Relaxed surfaces of Hf3GeC2 (P63/mmc)

Miller indices refer to the conventional cell with roughly a = 3.3 Å, c = 18.8 Å. A slab's termination, or an adsorbate's site, needn't be the most stable one. Unless it was free, the lattice is the bulk crystal's, which may come from another functional.

A (0001) slab with Ge2 beyond the crystal's formula (C8Ge6Hf12), relaxed in r2SCAN:
26
Lattice="3.3066 0 0 0 5.7272 0 0 0 33.6675" pbc="T T F"
Ge 0 4.867 7.304
Ge 1.653 2.918 7.363
Hf 0 2.025 9.559
Hf 1.653 4.83 9.664
C 1.653 1.033 10.752
C 0 3.877 10.826
Hf 0 0.081 12.165
Hf 1.653 2.926 12.159
C 0 1.978 13.548
C 1.653 4.845 13.542
Hf 1.653 1.025 14.718
Hf 0 3.89 14.716
Ge 0 0.068 16.836
Ge 1.653 2.931 16.831
Hf 0 3.888 18.95
Hf 1.653 1.026 18.952
C 0 1.982 20.125
C 1.653 4.842 20.119
Hf 0 0.063 21.508
Hf 1.653 2.945 21.502
C 1.653 1.013 22.842
C 0 3.897 22.915
Hf 0 1.967 24.004
Hf 1.653 4.888 24.108
Ge 0 0.055 26.304
Ge 1.653 2.003 26.364

A (0001) slab with C2Hf3 beyond the crystal's formula (C6Ge2Hf9), relaxed in r2SCAN:
17
Lattice="3.3066 0 0 -1.6533 2.8636 0 0 0 38.771" pbc="T T F"
Hf 1.653 0.955 7.498
C 0 1.909 8.638
Hf 0 0 10.038
C 1.653 0.955 11.415
Hf 0 1.909 12.579
Ge 0 0 14.71
Hf 0 1.909 16.833
C 1.653 0.955 18.009
Hf 0 0 19.385
C 0 1.909 20.762
Hf 1.653 0.955 21.938
Ge 0 0 24.06
Hf 1.653 0.955 26.192
C 0 1.909 27.356
Hf 0 0 28.733
C 1.653 0.955 30.133
Hf 0 1.909 31.273
